Relaxed structures from a DFT study of Cl at the coincidence interface of Ir(111) with O-terminated α-quartz SiO2(0001)

They can include metastable forms and reference structures, such as a clean host or a free molecule. Learned potentials proposed many of the starting structures, and made any amorphous part.

A slab (ClIr78O48Si20), relaxed in r2SCAN with the first 25 atoms held:
147
Lattice="9.5154 2.3545 0 -6.7967 7.0634 0 0 0 35.48" pbc="T T F"
Si 3.661 5.939 15.06
Si 1.976 1.242 15.155
Si 6.921 3.018 15.202
Si -1.114 5.531 15.216
O 3.867 4.544 15.885
O -5.101 6.904 15.916
O 6.925 4.425 15.984
O 2.847 6.952 16.038
O -1.066 4.178 16.082
O 1.692 2.418 16.311
O -1.355 6.789 16.251
O 6.952 1.861 16.377
Ir 4.201 4.455 17.87
Ir -5.232 6.776 17.913
Ir 0.219 2.044 17.989
Ir 2.89 2.078 17.992
Ir 5.61 2.068 18.002
Ir 8.272 2.054 17.991
Ir -3.903 4.432 18.013
Ir -1.19 4.361 18.028
Ir 1.52 4.444 18.036
Ir 6.935 4.45 17.953
Ir -2.529 6.747 17.958
Ir 0.112 6.715 18.015
Ir 2.864 6.812 17.964
Cl 5.082 1.684 6.195
O 1.38 5.585 6.279
O -1.097 1.66 6.484
O -4.119 4.67 6.559
O 0.557 6.521 6.961
O 3.23 3.724 7.178
O -4.728 5.898 7.342
O -1.415 2.862 7.49
Si 4.207 2.526 7.782
O 2.055 3.805 8.044
Si 1.42 5.38 7.976
Si -0.734 1.491 8.06
Si -3.759 4.849 8.138
O 0.76 1.418 8.563
O -2.324 5.344 8.616
O 3.378 1.461 8.669
O 2.536 6.32 8.691
O 5.319 3.17 8.765
O 7.922 2.889 9.002
O 0.255 5.022 9.063
O 5.108 6.227 9.241
Si 2.033 1.354 9.54
Si -1.195 4.982 9.719
Si 6.512 2.813 9.778
Si 3.605 6.085 9.863
O -1.489 3.496 10.299
O -4.737 6.972 10.287
O -0.412 8.378 10.339
O 3.41 4.657 10.582
O 1.932 2.462 10.708
O 6.503 3.849 11.024
O -1.321 6.011 10.96
O 3.429 7.212 11.002
Si 2.554 3.686 11.545
Si -5.511 6.259 11.52
Si -2.237 2.807 11.556
Si -0.687 7.369 11.556
O 0.038 0.097 12.018
O 1.302 4.462 12.233
O -3.271 3.806 12.278
O 0.704 7.028 12.32
O -1.125 2.386 12.645
O -1.754 8.011 12.575
O 3.562 3.133 12.68
O -4.497 6.045 12.773
Si -0.349 1.103 13.215
Si 1.262 5.777 13.182
Si -3.603 4.874 13.448
Si 4.427 2.085 13.53
O 2.787 5.925 13.699
O 1.006 1.593 13.93
O -2.264 5.503 14.086
O 8.235 2.732 14.314
O 5.631 2.858 14.268
O 0.313 5.654 14.481
O 3.497 1.38 14.652
O 5.118 6.509 14.654
Ir -1.188 1.298 20.098
Ir 4.238 1.305 20.117
Ir 5.588 3.658 20.107
Ir -3.914 6.014 20.117
Ir 1.525 6.014 20.11
Ir 4.231 6.008 20.133
Ir 2.893 8.371 20.096
Ir 1.532 1.28 20.175
Ir -2.567 3.63 20.155
Ir 0.166 3.638 20.182
Ir 2.902 3.655 20.163
Ir -1.207 5.981 20.19
Ir 0.158 8.353 20.215
Ir 0.164 0.497 22.354
Ir -1.202 2.848 22.352
Ir 1.529 2.85 22.383
Ir 6.96 2.848 22.384
Ir 4.241 2.85 22.355
Ir -2.561 5.212 22.375
Ir 0.16 5.202 22.366
Ir 2.889 5.209 22.366
Ir 5.596 5.2 22.375
Ir -3.919 7.552 22.36
Ir -1.192 7.562 22.394
Ir 1.526 7.557 22.358
Ir 4.24 7.553 22.383
Ir 0.165 2.066 24.597
Ir 2.884 2.067 24.604
Ir 5.6 2.068 24.607
Ir 8.319 2.071 24.6
Ir -3.917 4.419 24.602
Ir -1.197 4.418 24.601
Ir 1.523 4.42 24.598
Ir 4.242 4.419 24.601
Ir 6.961 4.42 24.597
Ir -5.275 6.774 24.594
Ir -2.558 6.774 24.601
Ir 0.166 6.776 24.6
Ir 2.883 6.775 24.595
Ir -1.197 1.284 26.803
Ir 1.524 1.282 26.811
Ir 4.242 1.28 26.801
Ir -2.557 3.641 26.805
Ir 0.164 3.636 26.804
Ir 2.882 3.637 26.813
Ir 5.599 3.638 26.806
Ir -3.918 5.99 26.811
Ir -1.192 5.992 26.807
Ir 1.525 5.995 26.795
Ir 4.24 5.991 26.821
Ir 0.165 8.347 26.823
Ir 2.882 8.349 26.8
Ir 0.164 0.5 28.976
Ir -1.195 2.849 28.975
Ir 1.523 2.857 28.983
Ir 4.244 2.85 28.975
Ir 6.959 2.857 28.981
Ir -2.553 5.214 28.978
Ir 0.166 5.204 28.975
Ir 2.878 5.206 28.98
Ir 5.609 5.207 28.98
Ir -3.912 7.562 28.978
Ir -1.196 7.557 28.979
Ir 1.529 7.562 28.977
Ir 4.239 7.56 28.982
